Relaxed structures from a DFT study of an O vacancy near the interface of amorphous HfO2 on amorphous InGaZn4O7

They can include metastable forms and reference structures, such as a clean host or a free molecule. Learned potentials proposed many of the starting structures, and made any amorphous part.

A periodic cell (Ga22Hf80In22O313Zn88, charge +2), relaxed in HSE06:
525
Lattice="11 11 0 -11 11 0 0 0 26.5684" pbc="T T T"
O -6.598 8.64 0.1
O 4.412 8.628 0.099
O 2.968 6.492 0.632
O -0.043 7.135 0.552
O 2.95 17.515 0.638
O -0.036 18.133 0.552
In 1.472 2.56 0.832
In 1.469 13.536 0.844
O -4.217 8.998 0.882
O 6.806 8.978 0.873
O -1.284 9.513 0.883
O -1.266 20.515 0.888
Zn 0.173 10.793 1.035
Zn 0.161 21.828 1.014
Zn -3.684 7.123 1.083
Zn -3.656 18.102 1.083
O -4.868 5.576 1.32
Zn -8.172 8.424 1.322
Zn 2.851 8.389 1.325
O -4.826 16.543 1.309
Zn -5.144 12.838 1.436
Zn 5.872 12.825 1.416
O 1.306 4.517 1.474
O -9.165 9.997 1.544
O 1.854 9.96 1.546
In -3.013 10.548 1.534
In 7.998 10.539 1.519
O -5.856 11.018 1.483
O 5.163 10.997 1.484
O 1.33 15.502 1.472
Zn 4.398 5.968 1.927
O -0.155 1.64 1.958
O -0.14 12.595 1.999
Zn 4.38 17.057 1.959
Zn -7.695 11.117 2.146
Zn -0.827 7.936 2.176
Zn 3.326 11.073 2.156
O 7.776 12.471 2.2
Zn -0.784 18.953 2.188
O -3.21 12.469 2.265
Zn -5.469 9.225 2.428
Zn 5.567 9.209 2.418
O -8.415 12.911 2.493
O 2.616 12.866 2.473
O -5.668 14.27 2.621
O 5.36 14.252 2.612
Ga -1.739 2.4 2.655
O -2.15 4.163 2.651
Zn -4.126 4.396 2.694
Ga -1.704 13.368 2.733
O -2.107 15.13 2.653
Zn -4.097 15.353 2.687
O -2.583 7.259 2.777
O 4.315 7.825 2.792
O -6.779 7.896 2.813
O -2.536 18.242 2.764
Zn 1.442 5.189 3.241
Zn 1.5 16.224 3.215
O -3.955 9.985 3.543
O 7.085 9.977 3.548
Zn 0.911 1.917 3.696
O 3.426 5.478 3.651
O 0.082 6.513 3.682
Zn 0.972 12.843 3.702
In 3.701 14.226 3.742
O 3.451 16.534 3.681
O 0.146 17.547 3.69
In -7.315 14.212 3.799
O -0.738 9.164 3.934
O 4.006 10.504 3.988
O -7.036 10.59 3.981
O -0.714 20.185 3.973
In -1.994 5.718 4.108
In -1.945 16.687 4.089
Zn 8.228 8.626 4.319
Zn -2.806 8.656 4.339
O -1.14 1.896 4.389
Ga 3.717 7.18 4.417
Zn -5.235 11.241 4.384
Zn 5.781 11.209 4.388
O 1.71 14.542 4.407
O 1.661 3.573 4.476
O -1.053 12.875 4.472
Ga 3.707 18.243 4.496
O -3.936 4.857 4.632
O -3.9 15.836 4.606
O 2.207 8.309 4.678
Zn -0.879 10.941 4.71
Zn 10.132 10.982 4.725
Ga 0.394 7.942 4.798
Ga 0.426 18.961 4.839
O 2.227 19.42 4.84
O 4.953 13.039 5.045
O 1.288 11.305 5.096
O -9.766 11.461 5.116
O -6.028 13.039 5.064
Ga 2.743 10.04 5.176
Ga -8.321 10.198 5.16
Zn -4.686 14.338 5.481
Zn 6.275 14.354 5.486
O -2.778 18.201 5.646
O -2.855 7.238 5.678
O -5.975 7.47 5.742
O -1.022 15.938 5.848
Zn -1.634 3.06 5.901
O -1.07 4.973 5.871
O 4.889 7.252 5.85
Zn 0.962 15.592 5.907
Zn 0.933 4.569 6.029
Zn -4.418 17.113 6.041
Zn -4.554 6.111 6.064
O -2.067 10.479 6.149
Zn -1.48 14.034 6.07
O 9.023 10.575 6.236
O -4.929 10.823 6.344
O 6.048 10.823 6.366
O 2.166 16.919 6.52
O -0.016 7.918 6.582
O -0.018 18.895 6.607
Ga 1.24 1.445 6.727
O 2.123 5.888 6.708
Zn -5.234 8.956 6.688
Ga 1.182 12.318 6.665
O -3.252 13.434 6.749
O 7.672 13.437 6.74
Zn 5.338 8.986 6.801
Zn -6.545 12.177 6.758
Zn 4.65 12.232 6.781
O 0.095 2.874 6.927
O 3.399 9.65 6.873
O -7.723 10.416 6.906
O 0.387 13.928 6.931
O 5.334 15.54 6.894
O -5.577 15.561 6.891
Ga -3.319 11.539 6.962
Ga 7.669 11.535 6.982
Zn 3.961 5.751 7.185
In -1.651 6.612 7.309
O -8.225 13.182 7.348
In -1.579 17.546 7.308
Zn -0.859 9.573 7.392
Zn -0.812 20.554 7.404
O 2.834 12.178 7.455
Zn 3.662 16.242 7.526
Zn 1.696 7.435 7.762
O -10.524 11.116 7.797
O 0.215 11.198 7.761
Zn 1.602 18.182 7.873
O -3.375 5.496 8.048
O -3.306 16.483 8.029
O -4.605 8.313 8.401
O 6.337 8.316 8.373
O -5.684 12.896 8.431
In -4.412 14.605 8.405
In 6.532 14.652 8.437
Ga 2.657 10.43 8.473
O 5.246 12.993 8.498
Zn -0.326 3.728 8.574
Ga -8.502 10.242 8.575
O -0.418 5.57 8.744
Zn 0.676 14.876 8.703
O -0.169 16.674 8.713
O -1.588 8.372 8.787
O -3.275 11.208 8.759
O 7.704 11.265 8.783
O -1.641 19.375 8.772
O 3.571 6.833 8.914
O 1.52 8.992 8.877
O 3.501 17.809 8.922
O 1.441 19.806 8.93
O 2.617 15.092 8.968
Zn -7.578 13.152 9.14
Zn 3.323 13.305 9.228
Ga 0.272 0.826 9.5
Zn -6.353 8.273 9.459
Zn 4.653 8.376 9.513
Zn -5.245 11.395 9.542
Ga 0.26 11.917 9.463
O -6.855 10.146 9.614
O 4.198 10.246 9.612
In -4.219 17.441 9.614
In -4.249 6.414 9.684
Zn 5.734 11.563 9.688
In 7.684 9.344 9.816
O -8.916 11.683 9.79
O -0.284 13.592 9.801
O -0.553 2.397 9.859
In -3.263 9.303 9.854
O 2.048 11.709 9.867
O -5.613 15.849 10.002
O 5.373 15.85 10.065
In -0.019 8.969 10.343
O 10.155 10.777 10.423
O -0.878 10.874 10.404
Zn 8.294 12.37 10.429
O -3.635 14.09 10.392
O 7.38 14.123 10.413
In -0.141 19.835 10.367
Ga -0.725 5.953 10.502
Zn -2.775 12.316 10.45
In 3.338 16.447 10.512
Ga -0.704 16.857 10.458
In 3.514 5.629 10.578
O -2.556 6.119 10.939
O 6.035 7.921 10.886
O -4.934 7.959 10.889
O -6.947 13.108 10.941
O -2.544 17.08 10.872
O 0.54 7.124 11.065
O -4.12 10.94 11.087
O 6.932 10.973 11.117
O 4.105 13.044 11.052
O 0.488 18.06 11.164
Zn -5.414 14.296 11.362
Zn 5.591 14.308 11.406
O -2.032 8.855 11.529
In -7.626 10.92 11.546
O -2.109 19.828 11.507
In 3.322 10.959 11.554
Zn -2.581 15.228 11.641
Zn -2.59 4.264 11.664
O -0.555 4.53 11.693
O -0.583 15.509 11.709
Zn -0.291 2.606 11.845
Zn -0.23 13.595 11.771
O 2.416 4.543 11.892
O -9.373 9.779 11.928
O 1.58 9.776 11.932
O 2.296 15.57 12.104
O 3.726 17.877 12.111
O 3.718 6.93 12.203
Zn 2.033 7.943 12.234
Zn 2.075 18.93 12.187
Zn -1.563 10.622 12.271
Zn 9.358 10.587 12.264
O -1.931 12.587 12.297
O 9.057 12.565 12.333
Zn -8.246 13.639 12.356
Zn 2.758 13.646 12.416
Zn -2.691 7.402 12.607
Ga -5.829 7.923 12.62
O -6.262 9.718 12.628
O 4.728 9.746 12.582
Zn -2.687 18.334 12.57
Ga 5.189 7.97 12.659
O 1.031 1.812 12.936
Zn -4.605 10.774 12.96
Zn 6.371 10.797 12.97
O 1.022 12.806 12.971
O -5.855 15.002 13.14
Zn 0.517 16.461 13.084
Zn 0.317 5.537 13.172
O 5.136 15 13.187
O -4.435 7.009 13.448
O 6.564 7.011 13.45
O -7.248 11.965 13.382
O 3.706 11.925 13.472
O -2.824 4.084 13.572
Zn 3.432 5.085 13.599
O -2.829 15.089 13.56
Zn 3.463 16.099 13.649
Zn -9.953 10.828 13.68
Zn 1.049 10.857 13.718
O 1.369 7.083 13.809
O -4.454 12.616 13.775
O 6.525 12.622 13.8
O 1.406 18.111 13.8
O -1.403 6.617 13.896
O -0.787 9.961 13.898
Ga -2.723 13.267 13.884
Ga 8.257 13.26 13.908
O -1.419 17.629 13.887
O -0.795 20.949 13.873
Zn -4.517 5.067 14.001
Zn -4.521 16.064 13.999
O 2.934 3.204 14.349
O -3.797 9.575 14.281
O 7.182 9.585 14.284
Zn -0.256 8.131 14.412
O 2.943 14.186 14.415
Zn -0.246 19.106 14.36
O -0.118 4.222 14.649
Zn -6.911 10.261 14.616
Zn 4.066 10.259 14.634
O -0.083 15.247 14.635
O -6.464 8.177 14.727
O 4.537 8.214 14.726
Hf -6.193 13.248 14.652
Hf 4.79 13.233 14.701
O -8.79 9.712 14.881
O 2.178 9.685 14.883
Hf 1.128 2.671 14.967
Hf 1.121 13.673 14.985
O -1.675 12.517 15.192
O 9.313 12.514 15.209
Hf -1.743 5.227 15.417
O 3.108 5.741 15.424
Hf 2.59 7.697 15.449
Hf -2.244 10.314 15.397
Hf 8.754 10.318 15.384
Hf -1.715 16.244 15.371
Hf 2.592 18.705 15.435
O 3.101 16.745 15.462
O -3.728 5.878 15.633
Hf -4.481 7.835 15.552
Hf 6.529 7.839 15.553
O -10.003 11.833 15.557
O 0.997 11.835 15.598
O -3.722 16.884 15.627
O -6.233 11.688 15.981
O 4.753 11.68 16.032
O -5.902 14.767 16.013
O -2.499 8.32 16.108
O 5.089 14.76 16.056
O -2.509 19.335 16.112
O -2.827 3.728 16.244
O 0.668 7.905 16.196
O -2.807 14.743 16.227
O 0.663 18.948 16.173
O -3.468 11.465 16.531
O 7.518 11.456 16.528
O -0.727 9.968 16.625
O -0.737 20.991 16.622
O 1.822 3.301 16.776
O 1.802 14.303 16.805
Hf -9.679 10.273 16.86
Hf 1.326 10.273 16.886
O -5.599 6.586 17.024
O 5.387 6.577 17.009
O -5.115 9.116 17.004
O 5.89 9.1 17.024
Hf 3.377 4.621 17.113
Hf 3.362 15.614 17.138
O -1.165 17.023 17.141
O -1.18 6.013 17.165
O -8.085 8.779 17.191
O 2.923 8.782 17.189
Hf -2.275 13.06 17.239
Hf 8.705 13.037 17.262
Hf -4.419 4.708 17.4
Hf -4.402 15.71 17.376
Hf -0.877 8.025 17.503
Hf -0.882 19.034 17.483
Hf -5.154 11.083 17.654
Hf 5.846 11.07 17.67
O -0.767 3.5 18.065
O -9.058 11.709 18.055
O 1.947 11.704 18.084
O -0.766 14.5 18.064
Hf -6.519 7.933 18.192
Hf 4.485 7.926 18.196
O -0.835 1.025 18.29
O 2.971 6.229 18.282
O -0.84 12.021 18.285
O -3.76 13.873 18.333
O 2.976 17.229 18.309
O 7.24 13.888 18.359
Hf 0.903 2.308 18.5
Hf 0.9 13.303 18.513
O -6.122 15.26 18.477
O 4.872 15.269 18.506
O 0.336 20.404 18.649
O 0.34 9.403 18.659
O -3.319 16.807 18.733
O -3.328 5.812 18.755
O -2.25 8.671 18.916
O -2.247 19.677 18.911
O -6.254 9.887 18.959
O 4.745 9.877 18.974
O -3.493 11.311 18.985
O 7.527 11.339 18.976
O 2.32 3.809 19.173
Hf -1.463 5.081 19.201
O -5.912 12.489 19.194
O 5.088 12.486 19.21
O 2.319 14.804 19.192
Hf -1.453 16.09 19.188
O 0.311 6.883 19.332
O 0.311 17.877 19.334
Hf -1.638 10.607 19.571
Hf 9.373 10.608 19.57
O -5.363 7.43 19.834
O 5.645 7.418 19.831
Hf 1.854 5.685 20.057
Hf -6.819 14.228 20.074
Hf 4.179 14.225 20.093
Hf 1.854 16.683 20.071
Hf -3.338 7.684 20.288
Hf 7.668 7.689 20.285
Hf -3.796 12.987 20.315
Hf 7.207 12.99 20.336
O -2.352 3.635 20.399
Hf 1.076 8.767 20.384
O -2.354 14.633 20.381
Hf 1.074 19.767 20.373
O 0.636 2.001 20.506
Hf -6.643 10.973 20.545
O 0.626 13.001 20.518
O 2.776 7.568 20.586
O -8.599 10.31 20.558
O 2.399 10.308 20.57
Hf 4.353 10.972 20.555
O 2.766 18.57 20.607
O -0.049 4.677 20.72
O -0.055 15.677 20.724
O -2.017 12.123 20.839
O 8.992 12.125 20.846
O -2.008 6.403 20.921
O -2.009 17.402 20.912
O -0.122 10.34 21.055
O -5.111 14.416 21.093
O 5.887 14.417 21.108
O -0.118 21.341 21.051
O 3.554 4.981 21.171
O -7.671 12.668 21.161
O 3.326 12.665 21.179
O 3.556 15.983 21.184
O -2.649 9.516 21.281
O 8.354 9.516 21.276
O -4.839 11.517 21.415
O 6.166 11.507 21.415
Hf -0.973 2.732 21.566
Hf -0.992 13.734 21.571
Hf -6.309 7.396 21.667
Hf 4.695 7.395 21.663
Hf -9.415 11.714 21.823
Hf 1.577 11.714 21.831
O -6.282 9.449 21.884
O 4.72 9.445 21.888
O -0.049 7.988 22.074
O 6.72 7.98 22.146
O -0.05 18.989 22.069
O -4.285 7.983 22.15
O 1.403 5.959 22.301
O 1.401 16.954 22.308
Hf -0.773 5.892 22.448
Hf -0.772 16.891 22.442
O -5.269 5.894 22.645
O 5.73 5.891 22.641
Hf -4.398 10.037 22.697
Hf 6.606 10.031 22.698
O -3.154 13.535 22.65
O 7.831 13.53 22.657
Hf -1.115 9.866 22.845
Hf -1.112 20.867 22.843
O -0.148 1.164 22.938
O -0.157 12.159 22.943
Hf -4.461 15.077 22.948
O 1.732 3.277 22.963
O -9.374 9.73 22.993
O 1.632 9.723 23.001
O 1.734 14.274 22.973
Hf 6.535 15.08 22.963
Hf 2.955 4.698 23.125
Hf 2.953 15.697 23.135
O -0.702 3.947 23.19
O -0.7 14.947 23.194
O 3.555 7.292 23.345
O -2.726 5.498 23.421
O -2.725 16.498 23.407
O 3.554 18.293 23.352
Hf 1.523 7.712 23.474
O -2.718 10.891 23.544
O 8.285 10.892 23.538
Hf 1.524 18.717 23.467
O -6.38 14.498 23.618
O 4.617 14.498 23.629
O -2.17 8.283 23.792
O -8.622 12.009 23.756
O 2.362 12.006 23.77
O -2.17 19.286 23.791
Hf -3.885 7.084 24.087
Hf -3.878 18.078 24.084
O -5.274 11.612 24.223
O 5.721 11.605 24.222
Hf 0.541 2.486 24.48
O -0.044 6.724 24.488
O -4.949 8.9 24.479
O 6.049 8.889 24.476
Hf 0.541 13.479 24.485
O -0.04 17.728 24.484
Hf -3.239 12.519 24.626
Hf 7.759 12.519 24.62
O -0.212 9.667 24.733
O -0.213 20.671 24.732
O 2.458 5.702 24.846
Hf -6.939 12.903 24.839
Hf 4.055 12.898 24.844
Zn -1.863 4.149 24.884
O -3.818 14.587 24.939
Zn -1.858 15.149 24.884
O 2.461 16.698 24.857
Hf 1.842 10.446 24.976
Hf -9.157 10.455 24.965
O 7.176 14.588 24.953
O -1.46 2.117 25.09
O -1.457 13.112 25.095
O 5.609 6.13 25.247
O -5.399 6.136 25.25
O 2.156 8.429 25.285
O 2.154 19.439 25.277
Hf -7.083 7.181 25.444
Hf 3.926 7.175 25.435
O 2.399 2.922 25.584
Hf -1.155 8.106 25.642
O 2.393 13.912 25.594
Hf -1.146 19.103 25.64
O -0.007 4.117 25.742
O -7.341 11.042 25.739
O 3.662 11.034 25.742
O -0.009 15.112 25.747
O -2.809 7 25.907
O -2.795 17.985 25.897
O 0.829 0.899 26.023
Hf -5.437 10.211 26.023
Hf 5.567 10.202 26.017
O 0.826 11.884 26.044
Zn -5.081 15.412 26.233
Zn 5.899 15.42 26.244
O -3.709 11.394 26.28
O 7.297 11.372 26.261
Hf 1.091 5.661 26.39
O -5.894 13.627 26.369
O 5.101 13.625 26.37
Hf 1.093 16.653 26.394
